Relaxed structures: amorphous Ca0.6Si0.4O1.02N0.25 on 4H-SiC

The learned potential PET-MAD made the insulator by melting and quenching. DFT then relaxed each cell, the stacks only partly.

A periodic stack with two interfaces, and hydrogen caps where the channel is cut (C120Ca29H24N14O58Si139), relaxed in r2SCAN:
384
Lattice="9.2284 5.328 0 -9.2284 5.328 0 0 0 47.7867" pbc="T T T"
Si -1.48 2.662 0.021
Si 1.573 2.669 0.022
Si -6.094 5.353 0.019
Si 1.516 7.941 0
Si 0.009 5.323 0.213
C -3.078 1.802 0.535
C 0.032 1.771 0.647
C 3.1 1.799 0.62
C -7.657 4.422 0.587
C -4.596 4.429 0.63
C 4.63 4.436 0.588
C -3.072 7.061 0.572
C 3.064 7.084 0.632
C -1.52 9.758 0.562
C -1.526 4.408 0.693
C 1.565 4.427 0.659
C -0.011 7.103 0.679
Si -3.078 1.784 2.481
Si 0.004 1.775 2.527
Si 3.083 1.782 2.51
Si -4.609 4.437 2.505
Si 1.55 4.434 2.538
Si 4.618 4.437 2.492
Si -3.077 7.093 2.479
Si -0.004 7.112 2.538
Si 3.075 7.101 2.509
Si -1.535 9.763 2.48
Si 1.545 9.761 2.496
Si -1.546 4.431 2.551
C -1.538 0.888 3.142
C 1.538 0.888 3.142
C -6.152 3.552 3.142
C -3.076 3.552 3.142
C 0 3.552 3.142
C 3.076 3.552 3.142
C 6.152 3.552 3.142
C -4.614 6.216 3.142
C -1.538 6.216 3.142
C 1.538 6.216 3.142
C 4.614 6.216 3.142
C 0 8.88 3.142
Si -1.538 0.888 5.036
Si 1.538 0.888 5.036
Si -6.152 3.552 5.036
Si -3.076 3.552 5.036
Si 0 3.552 5.036
Si 3.076 3.552 5.036
Si 6.152 3.552 5.036
Si -4.614 6.216 5.036
Si -1.538 6.216 5.036
Si 1.538 6.216 5.036
Si 4.614 6.216 5.036
Si 0 8.88 5.036
C -3.076 1.776 5.666
C 0 1.776 5.666
C 3.076 1.776 5.666
C -7.69 4.44 5.666
C -4.614 4.44 5.666
C -1.538 4.44 5.666
C 1.538 4.44 5.666
C 4.614 4.44 5.666
C 7.69 4.44 5.666
C -3.076 7.104 5.666
C 0 7.104 5.666
C 3.076 7.104 5.666
Si -3.076 1.776 7.554
Si 0 1.776 7.554
Si 3.076 1.776 7.554
Si -7.69 4.44 7.554
Si -4.614 4.44 7.554
Si -1.538 4.44 7.554
Si 1.538 4.44 7.554
Si 4.614 4.44 7.554
Si 7.69 4.44 7.554
Si -3.076 7.104 7.554
Si 0 7.104 7.554
Si 3.076 7.104 7.554
C 0 0 8.178
C -4.614 2.664 8.178
C -1.538 2.664 8.178
C 1.538 2.664 8.178
C 4.614 2.664 8.178
C -6.152 5.328 8.178
C -3.076 5.328 8.178
C 0 5.328 8.178
C 3.076 5.328 8.178
C 6.152 5.328 8.178
C -1.538 7.992 8.178
C 1.538 7.992 8.178
Si 0 0 10.071
Si -4.614 2.664 10.071
Si -1.538 2.664 10.071
Si 1.538 2.664 10.071
Si 4.614 2.664 10.071
Si -6.152 5.328 10.071
Si -3.076 5.328 10.071
Si 0 5.328 10.071
Si 3.076 5.328 10.071
Si 6.152 5.328 10.071
Si -1.538 7.992 10.071
Si 1.538 7.992 10.071
C -3.076 1.776 10.702
C 0 1.776 10.702
C 3.076 1.776 10.702
C -7.69 4.44 10.702
C -4.614 4.44 10.702
C -1.538 4.44 10.702
C 1.538 4.44 10.702
C 4.614 4.44 10.702
C 7.69 4.44 10.702
C -3.076 7.104 10.702
C 0 7.104 10.702
C 3.076 7.104 10.702
H -3.076 1.776 11.772
H 0 1.776 11.772
H 3.076 1.776 11.772
H -7.69 4.44 11.772
H -4.614 4.44 11.772
H -1.538 4.44 11.772
H 1.538 4.44 11.772
H 4.614 4.44 11.772
H 7.69 4.44 11.772
H -3.076 7.104 11.772
H 0 7.104 11.772
H 3.076 7.104 11.772
H -3.076 1.776 15.632
H 0 1.776 15.632
H 3.076 1.776 15.632
H -7.69 4.44 15.632
H -4.614 4.44 15.632
H -1.538 4.44 15.632
H 1.538 4.44 15.632
H 4.614 4.44 15.632
H 7.69 4.44 15.632
H -3.076 7.104 15.632
H 0 7.104 15.632
H 3.076 7.104 15.632
C -3.076 1.776 16.702
C 0 1.776 16.702
C 3.076 1.776 16.702
C -7.69 4.44 16.702
C -4.614 4.44 16.702
C -1.538 4.44 16.702
C 1.538 4.44 16.702
C 4.614 4.44 16.702
C 7.69 4.44 16.702
C -3.076 7.104 16.702
C 0 7.104 16.702
C 3.076 7.104 16.702
Si 0 0 17.333
Si -4.614 2.664 17.333
Si -1.538 2.664 17.333
Si 1.538 2.664 17.333
Si 4.614 2.664 17.333
Si -6.152 5.328 17.333
Si -3.076 5.328 17.333
Si 0 5.328 17.333
Si 3.076 5.328 17.333
Si 6.152 5.328 17.333
Si -1.538 7.992 17.333
Si 1.538 7.992 17.333
C 0 0 19.227
C -4.614 2.664 19.227
C -1.538 2.664 19.227
C 1.538 2.664 19.227
C 4.614 2.664 19.227
C -6.152 5.328 19.227
C -3.076 5.328 19.227
C 0 5.328 19.227
C 3.076 5.328 19.227
C 6.152 5.328 19.227
C -1.538 7.992 19.227
C 1.538 7.992 19.227
Si -3.076 1.776 19.85
Si 0 1.776 19.85
Si 3.076 1.776 19.85
Si -7.69 4.44 19.85
Si -4.614 4.44 19.85
Si -1.538 4.44 19.85
Si 1.538 4.44 19.85
Si 4.614 4.44 19.85
Si 7.69 4.44 19.85
Si -3.076 7.104 19.85
Si 0 7.104 19.85
Si 3.076 7.104 19.85
C -3.076 1.776 21.738
C 0 1.776 21.738
C 3.076 1.776 21.738
C -7.69 4.44 21.738
C -4.614 4.44 21.738
C -1.538 4.44 21.738
C 1.538 4.44 21.738
C 4.614 4.44 21.738
C 7.69 4.44 21.738
C -3.076 7.104 21.738
C 0 7.104 21.738
C 3.076 7.104 21.738
Si -1.538 0.888 22.369
Si 1.538 0.888 22.369
Si -6.152 3.552 22.369
Si -3.076 3.552 22.369
Si 0 3.552 22.369
Si 3.076 3.552 22.369
Si 6.152 3.552 22.369
Si -4.614 6.216 22.369
Si -1.538 6.216 22.369
Si 1.538 6.216 22.369
Si 4.614 6.216 22.369
Si 0 8.88 22.369
C -1.538 0.888 24.262
C 1.538 0.888 24.262
C -6.152 3.552 24.262
C -3.076 3.552 24.262
C 0 3.552 24.262
C 3.076 3.552 24.262
C 6.152 3.552 24.262
C -4.614 6.216 24.262
C -1.538 6.216 24.262
C 1.538 6.216 24.262
C 4.614 6.216 24.262
C 0 8.88 24.262
Si -3.083 7.103 24.832
Si -3.071 1.778 24.881
Si -0.006 1.774 24.9
Si 3.069 1.78 24.906
Si -7.683 4.436 24.927
Si -4.622 4.446 24.896
Si -1.54 4.433 24.892
Si 1.537 4.441 24.899
Si 7.681 4.45 24.882
Si 4.62 4.45 24.897
Si 0.009 7.096 24.894
Si 3.066 7.097 24.907
C -3.093 7.115 26.691
C -3.083 1.797 26.766
C -0.034 1.768 26.799
C 3.059 1.81 26.82
C -1.557 4.435 26.792
C 1.523 4.434 26.784
C -4.631 4.468 26.785
C 4.634 4.469 26.817
C 7.653 4.463 26.789
C -0.002 7.088 26.796
C 3.053 7.076 26.798
C 1.54 9.76 26.818
Si -1.543 7.995 27.226
Si 4.617 2.687 27.322
Si -3.088 5.351 27.304
Si 4.585 8.004 27.336
Si 1.491 2.665 27.386
Si -0.004 10.628 27.421
Si -1.579 2.666 27.45
Si -0.013 5.297 27.469
Si 3.06 5.284 27.465
Si 6.142 5.409 27.452
Si 1.535 7.984 27.482
Si -6.173 5.361 27.573
O -1.694 7.894 28.906
O 4.641 7.965 28.938
O -3.059 5.657 29
O -4.342 8.014 29.014
O -0.127 10.537 29.027
O 1.26 2.69 29.082
O 3.131 5.086 29.088
O 1.502 7.821 29.109
N -0.057 5.09 29.165
N -6.132 5.497 29.225
O 6.216 5.677 29.186
N -1.554 2.681 29.26
Si -3.049 7.188 29.593
Si -0.09 3.538 29.789
Si -2.583 1.66 30.226
Ca -4.502 4.407 30.206
Ca 3.252 6.899 30.272
Ca -7.878 5.948 30.443
Ca -0.097 6.935 30.388
Ca -1.553 9.64 30.39
Ca 3.131 3.285 30.545
O -3.771 2.285 31.219
N -2.701 7.503 31.173
O 0.279 3.377 31.347
O 7.483 6.239 31.464
O 0.282 9.465 31.86
O 1.614 7.143 32.03
O -6.232 4.081 32.153
O -6.313 6.722 32.158
O 3.034 4.359 32.536
Si 1.542 8.672 32.484
N -3.88 5.365 32.63
Si -2.707 6.625 32.61
Ca 0.884 4.997 32.815
Si -5.535 5.479 32.817
O -1.198 6.05 32.923
Ca -3.179 3.22 33.142
Ca 8.265 5.468 33.451
Ca 4.481 5.409 33.766
O -2.849 7.736 33.876
Ca 2.459 2.593 34.04
O 1.344 8.84 34.135
O -5.987 5.409 34.419
O 0.767 0.78 34.672
O 0.655 3.737 34.684
O 4.798 7.463 34.668
Ca -0.709 7.12 34.912
Si -7.465 4.919 34.985
N 6.574 4.959 35.04
Si -3.252 8.716 35.184
O 4.321 3.395 35.299
O 1.363 6.139 35.318
Si 0.65 4.764 35.936
Ca 2.91 7.652 35.972
O -0.875 5.281 36.281
O -2.557 7.855 36.426
O -7.325 4.323 36.456
Ca 5.926 6.927 36.457
O 1.404 4.151 37.238
O -4.093 3.931 37.358
Ca -2.661 5.746 37.419
Ca 3.592 3.682 37.459
O 3.877 6.293 37.552
Ca -1.972 9.107 38.247
Ca -7.285 5.409 38.34
O 8.935 5.207 38.798
O 2.863 2.064 38.913
O 5.246 4.655 38.931
Si -4.332 3.782 38.951
Si 4.42 6.084 39.076
Ca 1.011 3.247 39.267
O -2.43 7.138 39.307
N 5.367 7.475 39.411
O -5.714 4.365 39.524
O -1.1 2.228 39.772
N -2.912 4.445 39.848
Si -0.595 0.605 40.223
O 3.273 5.847 40.218
Si -2.574 2.796 40.363
Si -2.53 6.041 40.555
Ca 5.425 3.552 40.971
N 7.312 5.138 40.997
Ca -5.941 6.186 40.996
N 0.787 0.855 41.155
O 1.482 4.18 41.179
O -1.113 5.939 41.313
O -3.751 6.646 41.477
Si 2.656 5.189 41.651
N -2.529 2.453 42.032
Ca 0.25 7.569 41.983
Si 6.771 6.134 42.208
Ca -0.359 3.66 42.363
O 3.867 4.378 42.369
O 1.992 6.359 42.587
Si -8.243 5.753 42.801
O -6.645 5.696 43.139
O 0.35 9.597 43.195
O 6.26 5.484 43.54
O 0.271 1.654 43.784
O -0.755 4.827 44.063
Ca 4.467 4.452 44.835
Ca 1.337 6.027 44.925
Ca -4.433 6.179 44.873
Ca -3.224 2.119 45.009
Ca -7.165 4.192 45.044
Ca -1.399 9.652 44.958
Si 0.21 1.786 45.506
Si -1.311 4.524 45.551
N 0.164 0.202 46.042
N -1.18 2.779 45.968
N -2.846 4.998 46.011
O 1.481 2.629 46.113
O 2.982 5.282 46.133
O 6.129 5.401 46.099
O -1.523 7.895 46.094
O -4.569 8 46.069
O 4.327 8.039 46.099
O -5.947 5.461 46.194
O 1.403 7.826 46.158
O -0.077 5.246 46.364
Si -3.044 5.254 47.729
Si 6.16 5.334 47.749
Si -1.537 7.942 47.706
Si -4.583 7.984 47.72
Si 4.533 8.013 47.716
Si -9.18 5.331 47.763
Si 3.078 5.325 47.771

A periodic stack with two interfaces, and hydrogen caps where the channel is cut (C120Ca29H24N14O58Si139), relaxed in r2SCAN:
384
Lattice="9.2284 5.328 0 -9.2284 5.328 0 0 0 48.8937" pbc="T T T"
Si -1.499 2.64 0.015
Si -4.574 2.666 0.025
Si -0.014 5.32 0.025
Si -4.475 7.96 0.037
Si -1.644 7.977 -0.003
Si 1.568 2.653 0.14
Si -3.043 5.294 0.166
C -0.016 7.129 0.525
C 3.084 7.092 0.49
C 0.014 1.742 0.641
C -7.667 4.433 0.55
C 4.626 4.428 0.591
C 7.663 4.441 0.581
C 1.548 4.455 0.64
C -6.08 7.103 0.572
C 6.17 7.092 0.62
C -4.612 4.424 0.661
C -1.51 4.407 0.698
C -3.054 7.044 0.767
Si 0.002 1.772 2.532
Si -4.621 4.434 2.535
Si -1.532 4.433 2.549
Si 1.542 4.441 2.527
Si 4.617 4.441 2.492
Si 7.684 4.438 2.488
Si -6.138 7.108 2.512
Si -0.005 7.117 2.466
Si 3.075 7.103 2.458
Si 6.155 7.097 2.508
Si 1.543 9.758 2.466
Si -3.07 7.096 2.583
C -1.538 0.888 3.142
C 1.538 0.888 3.142
C -6.152 3.552 3.142
C -3.076 3.552 3.142
C 0 3.552 3.142
C 3.076 3.552 3.142
C 6.152 3.552 3.142
C -4.614 6.216 3.142
C -1.538 6.216 3.142
C 1.538 6.216 3.142
C 4.614 6.216 3.142
C 0 8.88 3.142
Si -1.538 0.888 5.036
Si 1.538 0.888 5.036
Si -6.152 3.552 5.036
Si -3.076 3.552 5.036
Si 0 3.552 5.036
Si 3.076 3.552 5.036
Si 6.152 3.552 5.036
Si -4.614 6.216 5.036
Si -1.538 6.216 5.036
Si 1.538 6.216 5.036
Si 4.614 6.216 5.036
Si 0 8.88 5.036
C -3.076 1.776 5.666
C 0 1.776 5.666
C 3.076 1.776 5.666
C -7.69 4.44 5.666
C -4.614 4.44 5.666
C -1.538 4.44 5.666
C 1.538 4.44 5.666
C 4.614 4.44 5.666
C 7.69 4.44 5.666
C -3.076 7.104 5.666
C 0 7.104 5.666
C 3.076 7.104 5.666
Si -3.076 1.776 7.554
Si 0 1.776 7.554
Si 3.076 1.776 7.554
Si -7.69 4.44 7.554
Si -4.614 4.44 7.554
Si -1.538 4.44 7.554
Si 1.538 4.44 7.554
Si 4.614 4.44 7.554
Si 7.69 4.44 7.554
Si -3.076 7.104 7.554
Si 0 7.104 7.554
Si 3.076 7.104 7.554
C 0 0 8.178
C -4.614 2.664 8.178
C -1.538 2.664 8.178
C 1.538 2.664 8.178
C 4.614 2.664 8.178
C -6.152 5.328 8.178
C -3.076 5.328 8.178
C 0 5.328 8.178
C 3.076 5.328 8.178
C 6.152 5.328 8.178
C -1.538 7.992 8.178
C 1.538 7.992 8.178
Si 0 0 10.071
Si -4.614 2.664 10.071
Si -1.538 2.664 10.071
Si 1.538 2.664 10.071
Si 4.614 2.664 10.071
Si -6.152 5.328 10.071
Si -3.076 5.328 10.071
Si 0 5.328 10.071
Si 3.076 5.328 10.071
Si 6.152 5.328 10.071
Si -1.538 7.992 10.071
Si 1.538 7.992 10.071
C -3.076 1.776 10.702
C 0 1.776 10.702
C 3.076 1.776 10.702
C -7.69 4.44 10.702
C -4.614 4.44 10.702
C -1.538 4.44 10.702
C 1.538 4.44 10.702
C 4.614 4.44 10.702
C 7.69 4.44 10.702
C -3.076 7.104 10.702
C 0 7.104 10.702
C 3.076 7.104 10.702
H -3.076 1.776 11.772
H 0 1.776 11.772
H 3.076 1.776 11.772
H -7.69 4.44 11.772
H -4.614 4.44 11.772
H -1.538 4.44 11.772
H 1.538 4.44 11.772
H 4.614 4.44 11.772
H 7.69 4.44 11.772
H -3.076 7.104 11.772
H 0 7.104 11.772
H 3.076 7.104 11.772
H -3.076 1.776 15.632
H 0 1.776 15.632
H 3.076 1.776 15.632
H -7.69 4.44 15.632
H -4.614 4.44 15.632
H -1.538 4.44 15.632
H 1.538 4.44 15.632
H 4.614 4.44 15.632
H 7.69 4.44 15.632
H -3.076 7.104 15.632
H 0 7.104 15.632
H 3.076 7.104 15.632
C -3.076 1.776 16.702
C 0 1.776 16.702
C 3.076 1.776 16.702
C -7.69 4.44 16.702
C -4.614 4.44 16.702
C -1.538 4.44 16.702
C 1.538 4.44 16.702
C 4.614 4.44 16.702
C 7.69 4.44 16.702
C -3.076 7.104 16.702
C 0 7.104 16.702
C 3.076 7.104 16.702
Si 0 0 17.333
Si -4.614 2.664 17.333
Si -1.538 2.664 17.333
Si 1.538 2.664 17.333
Si 4.614 2.664 17.333
Si -6.152 5.328 17.333
Si -3.076 5.328 17.333
Si 0 5.328 17.333
Si 3.076 5.328 17.333
Si 6.152 5.328 17.333
Si -1.538 7.992 17.333
Si 1.538 7.992 17.333
C 0 0 19.227
C -4.614 2.664 19.227
C -1.538 2.664 19.227
C 1.538 2.664 19.227
C 4.614 2.664 19.227
C -6.152 5.328 19.227
C -3.076 5.328 19.227
C 0 5.328 19.227
C 3.076 5.328 19.227
C 6.152 5.328 19.227
C -1.538 7.992 19.227
C 1.538 7.992 19.227
Si -3.076 1.776 19.85
Si 0 1.776 19.85
Si 3.076 1.776 19.85
Si -7.69 4.44 19.85
Si -4.614 4.44 19.85
Si -1.538 4.44 19.85
Si 1.538 4.44 19.85
Si 4.614 4.44 19.85
Si 7.69 4.44 19.85
Si -3.076 7.104 19.85
Si 0 7.104 19.85
Si 3.076 7.104 19.85
C -3.076 1.776 21.738
C 0 1.776 21.738
C 3.076 1.776 21.738
C -7.69 4.44 21.738
C -4.614 4.44 21.738
C -1.538 4.44 21.738
C 1.538 4.44 21.738
C 4.614 4.44 21.738
C 7.69 4.44 21.738
C -3.076 7.104 21.738
C 0 7.104 21.738
C 3.076 7.104 21.738
Si -1.538 0.888 22.369
Si 1.538 0.888 22.369
Si -6.152 3.552 22.369
Si -3.076 3.552 22.369
Si 0 3.552 22.369
Si 3.076 3.552 22.369
Si 6.152 3.552 22.369
Si -4.614 6.216 22.369
Si -1.538 6.216 22.369
Si 1.538 6.216 22.369
Si 4.614 6.216 22.369
Si 0 8.88 22.369
C -1.538 0.888 24.262
C 1.538 0.888 24.262
C -6.152 3.552 24.262
C -3.076 3.552 24.262
C 0 3.552 24.262
C 3.076 3.552 24.262
C 6.152 3.552 24.262
C -4.614 6.216 24.262
C -1.538 6.216 24.262
C 1.538 6.216 24.262
C 4.614 6.216 24.262
C 0 8.88 24.262
Si 3.08 1.778 24.849
Si -7.693 4.449 24.827
Si -0.025 1.774 24.901
Si -4.6 4.447 24.898
Si 1.534 4.433 24.893
Si 4.613 4.441 24.91
Si 7.681 4.448 24.926
Si -3.079 7.114 24.931
Si -0.011 7.099 24.858
Si 3.09 7.098 24.862
Si -3.079 1.778 24.956
Si -1.541 4.433 24.959
C 3.052 1.779 26.688
C -7.692 4.45 26.717
C -0.054 1.765 26.759
C 1.526 4.432 26.782
C -4.607 4.475 26.788
C 4.592 4.451 26.787
C 7.678 4.451 26.83
C -3.089 7.141 26.842
C -0.009 7.105 26.786
C 3.083 7.106 26.79
C -1.551 4.451 26.885
C 6.108 7.107 26.869
Si 1.541 8.002 27.01
Si 1.49 2.631 27.266
Si -6.149 5.353 27.282
Si 4.538 2.682 27.414
Si 3.055 5.312 27.433
Si 9.222 5.328 27.437
Si -4.632 2.733 27.489
Si 0.018 5.321 27.467
Si 6.116 5.314 27.509
Si -3.091 5.377 27.506
Si -1.529 8.021 27.482
Si -1.575 2.633 27.63
O 1.511 2.404 28.903
O -6.316 5.464 28.935
O 4.315 2.678 29.019
O 3.014 5.367 29.048
O -4.841 2.905 29.094
N -8.958 5.274 29.12
O 0.135 5.458 29.083
O -1.367 7.977 29.105
O 6.08 5.189 29.153
O -3.178 5.475 29.152
N -1.588 2.542 29.311
Si -7.669 6.208 29.593
Ca -1.436 4.524 30.238
Ca 4.413 6.43 30.309
Ca -3.228 7.892 30.265
Ca 2.63 3.582 30.382
Ca 7.79 5.954 30.361
Ca 0.409 7.29 30.423
Ca -4.936 4.825 30.533
O 1.939 1.224 31.103
O 4.605 4.224 31.849
N 2.651 7.195 31.78
O -3.821 6.324 31.954
O -1.197 6.303 32.13
O 0.538 8.97 32.064
O 1.299 3.939 32.248
Si 2.026 8.506 32.538
O -6.158 4.525 32.667
Si -2.594 6.567 32.951
Ca 2.764 5.331 33.102
O 6.436 5.657 33.052
Ca 1.559 1.915 33.202
Si 5.472 4.26 33.207
O -2.648 8.32 33.308
Ca -0.243 4.616 33.643
O -0.492 1.034 33.78
O -2.398 2.988 33.901
Ca -0.522 9.361 33.904
Si -2.015 1.399 34.059
Si -6.135 4.575 34.324
N -2.517 5.688 34.422
N 1.852 8.684 34.411
O 4.56 4.498 34.509
O 1.285 6.037 34.649
O -4.725 3.944 34.809
Si -3.118 4.179 34.901
O -6.54 5.982 34.96
O 0.894 3.331 35.209
Si 1.568 7.396 35.454
O 6.722 6.343 35.594
O 0.023 7.529 36.191
O -0.79 9.914 36.352
Ca 1.683 1.913 36.548
O -2.737 4.004 36.466
Ca 4.402 5.507 36.561
Ca 0.971 4.943 36.678
Ca -2.25 6.251 36.732
O 2.6 7.079 36.658
Si 7.675 5.933 36.878
Si -0.507 8.604 37.336
O -0.501 1.672 37.393
O 2.802 3.959 37.603
O -1.901 8.096 37.93
O 6.515 5.63 37.995
O -0.872 5.152 38.212
Ca -1.852 3.168 38.377
O 0.533 8.898 38.498
N 4.075 5.912 39.03
Ca 2.418 7.774 38.987
Si 2.899 4.681 39.086
O 1.448 5.657 39.108
Si 5.692 5.91 39.488
Si -0.124 5.359 39.653
O -2.942 2.016 39.974
Ca -1.245 8.776 40.166
N 2.842 3.677 40.433
O -0.739 6.58 40.51
N -0.117 3.911 40.613
O 6.106 4.771 40.577
O -6.863 4.021 40.812
O 9.162 5.315 41.224
Si 1.448 3.906 41.344
Si -7.784 5.065 41.612
Ca -1.473 1.897 41.723
Ca 4.471 4.122 42.044
O 1.515 5.498 42.071
Ca -5.05 4.454 42.181
Ca -1.025 5.474 42.488
O -2.782 3.908 42.573
N -6.928 5.781 42.823
N 1.631 3.251 42.956
Si 1.806 4.898 43.59
O -2.512 1.633 43.857
Si 1.997 1.805 43.859
O -4.927 3.004 43.891
Si -3.306 3.032 43.867
O 3.302 5.185 44.123
O 0.55 5.328 44.518
O 3.309 2.149 44.783
O 0.727 1.492 44.851
O -2.928 3.985 45.181
Ca 7.698 6.112 45.815
Ca -4.371 6.153 45.849
Ca 4.524 4.094 45.889
Ca 3.277 7.047 45.873
Ca -7.651 4.835 45.982
Ca -0.383 6.966 46.109
Ca 0.586 3.497 46.19
Si -2.884 3.584 46.767
N 1.507 8.025 46.921
O 6.019 5.396 47.144
N -1.53 2.718 47.172
O -4.317 2.829 47.211
O 3.047 5.134 47.169
O -5.97 5.412 47.214
N -2.355 7.823 47.214
O -0.06 0.05 47.254
O -0.052 5.226 47.312
N -3.78 7.843 47.28
O -3.021 5.094 47.393
Si 1.532 8.002 48.633
Si -6.108 5.323 48.84
Si 3.08 5.279 48.809
Si 6.131 5.339 48.783
Si -0.004 10.627 48.869
